Relaxed structures: P63/mmc Hf2S(0001) on Cmc21 Mg2PN3(100)

8 cells of Hf2S(0001) on 3 of Mg2PN3(100), with [1-100] along [010]; the film is strained by +4.4% and −3.3% in the plane and −0.4% along its normal. The learned potential PET-MAD placed the film on the substrate, for up to three pairs of terminations. DFT then relaxed up to 6 Å on each side of the interface, with the rest of the substrate held and the rest of the film rigid, and the same atoms of each slab alone.

The interface (32 Hf, 48 Mg, 72 N, 24 P and 16 S atoms), relaxed in r2SCAN+rVV10:
192
Lattice="0 5.6369 0 -14.0598 0 0 0 0 43.2" pbc="T T F"
Mg -11.679 1.897 6.771
Mg -6.992 1.897 6.771
Mg -2.306 1.897 6.771
Mg -14.022 3.744 6.772
Mg -9.336 3.744 6.772
Mg -4.649 3.744 6.772
N -9.588 1.73 6.875
N -4.902 1.73 6.875
N -0.215 1.73 6.875
N -11.931 3.909 6.877
N -7.245 3.909 6.877
N -2.558 3.909 6.877
P -13.956 0.933 8.242
P -9.27 0.933 8.242
P -4.583 0.933 8.242
P -11.613 4.706 8.244
P -6.926 4.706 8.244
P -2.24 4.706 8.244
N -12.289 0.615 8.266
N -7.603 0.615 8.266
N -2.916 0.615 8.266
N -9.947 5.025 8.267
N -5.26 5.025 8.267
N -0.573 5.025 8.267
N -9.604 1.713 9.632
N -4.918 1.713 9.632
N -0.231 1.713 9.632
N -11.948 3.925 9.632
N -7.262 3.925 9.632
N -2.575 3.925 9.632
Mg -11.725 1.876 9.86
Mg -7.039 1.876 9.86
Mg -2.352 1.876 9.86
Mg -9.382 3.761 9.858
Mg -4.696 3.761 9.858
Mg -0.009 3.761 9.858
Mg -9.38 0.936 11.534
Mg -4.694 0.936 11.534
Mg -0.007 0.936 11.534
Mg -11.724 4.701 11.534
Mg -7.037 4.701 11.534
Mg -2.35 4.701 11.534
N -11.953 1.11 11.756
N -7.266 1.11 11.756
N -2.58 1.11 11.756
N -9.61 4.527 11.756
N -4.923 4.527 11.756
N -0.237 4.527 11.756
P -11.616 1.905 13.119
P -6.929 1.905 13.119
P -2.243 1.905 13.119
N -9.953 2.199 13.119
N -5.267 2.199 13.119
N -0.58 2.199 13.119
N -12.296 3.438 13.119
N -7.61 3.438 13.119
N -2.923 3.438 13.119
P -13.959 3.732 13.119
P -9.273 3.732 13.119
P -4.586 3.732 13.119
N -11.953 1.11 14.482
N -7.266 1.11 14.482
N -2.58 1.11 14.482
N -9.61 4.527 14.482
N -4.923 4.527 14.482
N -0.237 4.527 14.482
Mg -9.38 0.936 14.704
Mg -4.694 0.936 14.704
Mg -0.007 0.936 14.704
Mg -11.724 4.701 14.704
Mg -7.037 4.701 14.704
Mg -2.35 4.701 14.704
Mg -11.724 1.882 16.383
Mg -7.037 1.882 16.383
Mg -2.35 1.882 16.383
Mg -9.38 3.755 16.383
Mg -4.694 3.755 16.383
Mg -0.007 3.755 16.383
N -9.61 1.709 16.605
N -4.923 1.709 16.605
N -0.237 1.709 16.605
N -11.953 3.928 16.605
N -7.266 3.928 16.605
N -2.58 3.928 16.605
N -12.296 0.62 17.968
N -7.61 0.62 17.968
N -2.923 0.62 17.968
P -13.959 0.913 17.968
P -9.273 0.913 17.968
P -4.586 0.913 17.968
P -11.616 4.724 17.968
P -6.929 4.724 17.968
P -2.243 4.724 17.968
N -9.953 5.017 17.968
N -5.267 5.017 17.968
N -0.58 5.017 17.968
N -9.61 1.709 19.331
N -4.923 1.709 19.331
N -0.237 1.709 19.331
N -11.953 3.928 19.331
N -7.266 3.928 19.331
N -2.58 3.928 19.331
Mg -4.696 3.754 19.55
Mg -11.738 1.88 19.565
Mg -7.044 1.881 19.557
Mg -2.345 1.879 19.564
Mg -14.057 3.754 19.558
Mg -9.401 3.763 19.567
Mg -9.394 0.944 21.219
Mg -4.641 0.92 21.218
Mg -7.018 4.712 21.204
Mg -2.299 4.691 21.21
Mg -0.044 0.954 21.272
Mg -11.787 4.708 21.274
N -7.301 1.077 21.445
N -4.95 4.553 21.432
N -2.538 1.075 21.486
N -11.977 1.151 21.494
N -0.196 4.507 21.483
N -9.636 4.562 21.473
N -5.254 2.191 22.727
N -7.557 3.417 22.737
N -2.947 3.441 22.709
P -11.576 1.947 22.845
P -6.891 1.89 22.766
N -9.916 2.243 22.777
P -9.197 3.747 22.791
P -4.603 3.721 22.764
P -2.277 1.918 22.854
N -0.603 2.18 22.884
N -12.316 3.467 22.926
P -14.005 3.732 22.894
N -11.774 1.107 24.223
N -7.139 1.11 24.192
N -2.772 1.21 24.225
N -9.378 4.543 24.201
N -4.906 4.493 24.177
N -0.458 4.556 24.198
Mg -9.234 1.001 24.342
Mg -2.678 4.768 24.27
Mg -13.952 0.944 24.449
Mg -7.047 4.594 24.42
Mg -11.496 4.665 24.436
Mg -4.905 1.013 24.458
Hf -0.908 4.309 26.337
Hf -11.183 1.57 26.354
Hf -7.136 1.61 26.434
Hf -2.698 1.625 26.383
Hf -9.267 4.083 26.435
Hf -4.869 3.958 26.456
Hf -13.893 1.586 27.193
Hf -12.234 4.364 27.163
Hf -5.074 0.723 28.716
Hf -6.945 3.53 28.823
Hf -8.811 0.628 28.876
Hf -3.266 3.444 28.965
Hf -1.649 0.565 29.15
Hf -10.419 3.376 29.155
Hf -12.14 0.676 29.285
Hf -14.019 3.513 29.275
S -5.162 2.546 30.638
S -6.906 5.393 30.649
S -8.611 2.536 30.743
S -10.359 5.378 30.83
S -3.459 5.373 30.754
S -12.174 2.599 30.91
S -1.694 2.553 30.851
S -13.96 5.416 30.914
Hf -12.185 0.637 32.54
Hf -8.67 0.637 32.54
Hf -5.155 0.637 32.54
Hf -1.64 0.637 32.54
Hf -13.943 3.455 32.54
Hf -10.428 3.455 32.54
Hf -6.913 3.455 32.54
Hf -3.398 3.455 32.54
Hf -13.941 1.503 34.948
Hf -10.426 1.503 34.948
Hf -6.911 1.503 34.948
Hf -3.396 1.503 34.948
Hf -12.184 4.322 34.948
Hf -8.669 4.322 34.948
Hf -5.154 4.322 34.948
Hf -1.639 4.322 34.948
S -12.186 2.376 36.47
S -8.671 2.376 36.47
S -5.156 2.376 36.47
S -1.641 2.376 36.47
S -13.944 5.194 36.47
S -10.428 5.194 36.47
S -6.914 5.194 36.47
S -3.399 5.194 36.47

The strained slab of P63/mmc Hf2S(0001) alone (32 Hf and 16 S atoms), relaxed in r2SCAN+rVV10:
48
Lattice="0 5.6369 0 -14.0598 0 0 0 0 23.04" pbc="T T F"
Hf -13.907 1.514 6.639
Hf -10.392 1.514 6.639
Hf -6.877 1.514 6.639
Hf -3.362 1.514 6.639
Hf -12.149 4.332 6.639
Hf -8.634 4.332 6.639
Hf -5.119 4.332 6.639
Hf -1.605 4.332 6.639
Hf -12.15 0.663 8.952
Hf -8.635 0.663 8.952
Hf -5.12 0.663 8.952
Hf -1.605 0.663 8.952
Hf -13.907 3.482 8.952
Hf -10.392 3.482 8.952
Hf -6.877 3.482 8.952
Hf -3.362 3.482 8.952
S -12.15 2.591 10.716
S -8.635 2.591 10.716
S -5.12 2.591 10.716
S -1.605 2.591 10.716
S -13.908 5.409 10.716
S -10.393 5.409 10.716
S -6.878 5.409 10.716
S -3.363 5.409 10.716
Hf -12.151 0.662 12.463
Hf -8.636 0.662 12.463
Hf -5.121 0.662 12.463
Hf -1.606 0.662 12.463
Hf -13.908 3.48 12.463
Hf -10.393 3.48 12.463
Hf -6.878 3.48 12.463
Hf -3.363 3.48 12.463
Hf -13.907 1.528 14.871
Hf -10.392 1.528 14.871
Hf -6.877 1.528 14.871
Hf -3.362 1.528 14.871
Hf -12.149 4.346 14.871
Hf -8.634 4.346 14.871
Hf -5.119 4.346 14.871
Hf -1.604 4.346 14.871
S -12.152 2.401 16.393
S -8.637 2.401 16.393
S -5.122 2.401 16.393
S -1.607 2.401 16.393
S -13.909 5.219 16.393
S -10.394 5.219 16.393
S -6.879 5.219 16.393
S -3.364 5.219 16.393

The interface (32 Hf, 48 Mg, 72 N, 24 P and 16 S atoms), relaxed in r2SCAN+rVV10:
192
Lattice="0 5.6369 0 -14.0598 0 0 0 0 43.2" pbc="T T F"
Mg -11.679 1.897 6.611
Mg -6.992 1.897 6.611
Mg -2.306 1.897 6.611
Mg -14.022 3.744 6.612
Mg -9.336 3.744 6.612
Mg -4.649 3.744 6.612
N -9.588 1.73 6.715
N -4.902 1.73 6.715
N -0.215 1.73 6.715
N -11.931 3.909 6.716
N -7.245 3.909 6.716
N -2.558 3.909 6.716
N -12.289 0.615 8.106
N -7.603 0.615 8.106
N -2.916 0.615 8.106
P -13.956 0.933 8.081
P -9.27 0.933 8.081
P -4.583 0.933 8.081
P -11.613 4.706 8.083
P -6.926 4.706 8.083
P -2.24 4.706 8.083
N -9.947 5.025 8.106
N -5.26 5.025 8.106
N -0.573 5.025 8.106
N -9.604 1.713 9.471
N -4.918 1.713 9.471
N -0.231 1.713 9.471
N -11.948 3.925 9.471
N -7.262 3.925 9.471
N -2.575 3.925 9.471
Mg -11.725 1.876 9.699
Mg -7.039 1.876 9.699
Mg -2.352 1.876 9.699
Mg -9.382 3.761 9.697
Mg -4.696 3.761 9.697
Mg -0.009 3.761 9.697
Mg -9.38 0.936 11.373
Mg -4.694 0.936 11.373
Mg -0.007 0.936 11.373
Mg -11.724 4.701 11.373
Mg -7.037 4.701 11.373
Mg -2.35 4.701 11.373
N -11.953 1.11 11.595
N -7.266 1.11 11.595
N -2.58 1.11 11.595
N -9.61 4.527 11.595
N -4.923 4.527 11.595
N -0.237 4.527 11.595
P -11.616 1.905 12.958
P -6.929 1.905 12.958
P -2.243 1.905 12.958
N -9.953 2.199 12.958
N -5.267 2.199 12.958
N -0.58 2.199 12.958
N -12.296 3.438 12.958
N -7.61 3.438 12.958
N -2.923 3.438 12.958
P -13.959 3.732 12.958
P -9.273 3.732 12.958
P -4.586 3.732 12.958
N -11.953 1.11 14.321
N -7.266 1.11 14.321
N -2.58 1.11 14.321
N -9.61 4.527 14.321
N -4.923 4.527 14.321
N -0.237 4.527 14.321
Mg -9.38 0.936 14.543
Mg -4.694 0.936 14.543
Mg -0.007 0.936 14.543
Mg -11.724 4.701 14.543
Mg -7.037 4.701 14.543
Mg -2.35 4.701 14.543
Mg -11.724 1.882 16.222
Mg -7.037 1.882 16.222
Mg -2.35 1.882 16.222
Mg -9.38 3.755 16.222
Mg -4.694 3.755 16.222
Mg -0.007 3.755 16.222
N -9.61 1.709 16.445
N -4.923 1.709 16.445
N -0.237 1.709 16.445
N -11.953 3.928 16.445
N -7.266 3.928 16.445
N -2.58 3.928 16.445
N -12.296 0.62 17.808
N -7.61 0.62 17.808
N -2.923 0.62 17.808
P -13.959 0.913 17.808
P -9.273 0.913 17.808
P -4.586 0.913 17.808
P -11.616 4.724 17.808
P -6.929 4.724 17.808
P -2.243 4.724 17.808
N -9.953 5.017 17.808
N -5.267 5.017 17.808
N -0.58 5.017 17.808
N -9.61 1.709 19.171
N -4.923 1.709 19.171
N -0.237 1.709 19.171
N -11.953 3.928 19.171
N -7.266 3.928 19.171
N -2.58 3.928 19.171
Mg -11.746 1.881 19.393
Mg -7.025 1.888 19.372
Mg -2.352 1.883 19.4
Mg -9.385 3.75 19.375
Mg -4.68 3.752 19.383
Mg -0.027 3.756 19.399
Mg -9.313 0.93 21.048
Mg -0.093 0.937 21.136
Mg -4.715 0.963 21.127
Mg -11.724 4.714 21.063
Mg -6.984 4.692 21.073
N -9.617 4.557 21.234
Mg -2.437 4.684 21.155
N -12.031 1.102 21.263
N -7.191 1.101 21.262
N -2.556 1.187 21.347
N -4.83 4.493 21.313
N -0.308 4.477 21.301
N -9.958 2.218 22.538
P -11.604 1.887 22.608
N -12.298 3.417 22.634
N -7.633 3.431 22.586
P -9.288 3.748 22.595
P -6.968 1.899 22.666
N -5.3 2.196 22.748
P -13.951 3.755 22.692
P -2.278 1.907 22.79
N -0.605 2.218 22.846
P -4.639 3.743 22.759
N -2.962 3.458 22.895
N -9.599 4.547 23.948
N -2.717 0.987 24.03
N -11.795 1.066 23.971
N -7.426 1.086 23.961
N -5.196 4.608 23.979
N -0.094 4.664 23.996
Mg -11.704 4.647 24.246
Mg -9.537 0.997 24.26
Mg -7.284 4.691 24.273
Mg -4.797 0.926 24.371
Mg -13.82 1.019 24.364
Mg -2.13 4.719 24.393
S -13.277 1.843 26.797
S -9.712 1.822 26.765
S -6.16 1.848 26.779
S -11.501 4.639 26.804
S -7.933 4.647 26.802
S -4.416 4.694 26.848
S -2.683 1.892 26.87
S -0.97 4.678 26.865
Hf -7.957 2.68 28.346
Hf -11.471 2.676 28.356
Hf -4.455 2.721 28.381
Hf -0.925 2.707 28.407
Hf -13.232 5.519 28.39
Hf -9.718 5.506 28.36
Hf -6.203 5.53 28.373
Hf -2.692 5.553 28.414
Hf -11.469 0.708 30.788
Hf -7.964 0.708 30.789
Hf -4.453 0.705 30.817
Hf -0.925 0.703 30.817
Hf -13.222 3.524 30.796
Hf -9.715 3.523 30.777
Hf -6.21 3.525 30.797
Hf -2.692 3.518 30.82
S -13.233 1.594 32.555
S -9.718 1.594 32.555
S -6.203 1.594 32.555
S -2.688 1.594 32.555
S -11.475 4.413 32.555
S -7.96 4.413 32.555
S -4.445 4.413 32.555
S -0.93 4.413 32.555
Hf -11.472 0.706 34.315
Hf -7.957 0.706 34.315
Hf -4.442 0.706 34.315
Hf -0.927 0.706 34.315
Hf -13.229 3.524 34.315
Hf -9.714 3.524 34.315
Hf -6.199 3.524 34.315
Hf -2.684 3.524 34.315
Hf -11.474 2.659 36.608
Hf -7.959 2.659 36.608
Hf -4.444 2.659 36.608
Hf -0.929 2.659 36.608
Hf -13.232 5.477 36.608
Hf -9.717 5.477 36.608
Hf -6.202 5.477 36.608
Hf -2.687 5.477 36.608

The strained slab of P63/mmc Hf2S(0001) alone (32 Hf and 16 S atoms), relaxed in r2SCAN+rVV10:
48
Lattice="0 5.6369 0 -14.0598 0 0 0 0 23.04" pbc="T T F"
S -13.231 1.909 6.624
S -9.716 1.908 6.624
S -6.201 1.908 6.624
S -2.686 1.908 6.624
S -11.473 4.727 6.624
S -7.959 4.727 6.624
S -4.444 4.727 6.624
S -0.929 4.727 6.624
Hf -11.473 2.751 8.137
Hf -7.959 2.751 8.136
Hf -4.444 2.751 8.136
Hf -0.929 2.751 8.136
Hf -13.231 5.57 8.136
Hf -9.716 5.57 8.136
Hf -6.201 5.57 8.136
Hf -2.686 5.57 8.136
Hf -11.474 0.736 10.607
Hf -7.959 0.736 10.607
Hf -4.444 0.736 10.607
Hf -0.929 0.736 10.607
Hf -13.231 3.554 10.607
Hf -9.716 3.554 10.607
Hf -6.201 3.554 10.607
Hf -2.686 3.554 10.607
S -13.231 1.625 12.345
S -9.716 1.625 12.345
S -6.201 1.625 12.345
S -2.687 1.625 12.345
S -11.474 4.444 12.345
S -7.959 4.444 12.345
S -4.444 4.444 12.345
S -0.929 4.444 12.345
Hf -11.47 0.737 14.104
Hf -7.955 0.737 14.104
Hf -4.44 0.737 14.104
Hf -0.925 0.737 14.104
Hf -13.228 3.555 14.104
Hf -9.713 3.555 14.104
Hf -6.198 3.555 14.104
Hf -2.683 3.555 14.104
Hf -11.473 2.69 16.398
Hf -7.958 2.69 16.398
Hf -4.443 2.69 16.398
Hf -0.928 2.69 16.398
Hf -13.23 5.508 16.398
Hf -9.715 5.508 16.398
Hf -6.2 5.508 16.398
Hf -2.686 5.508 16.398
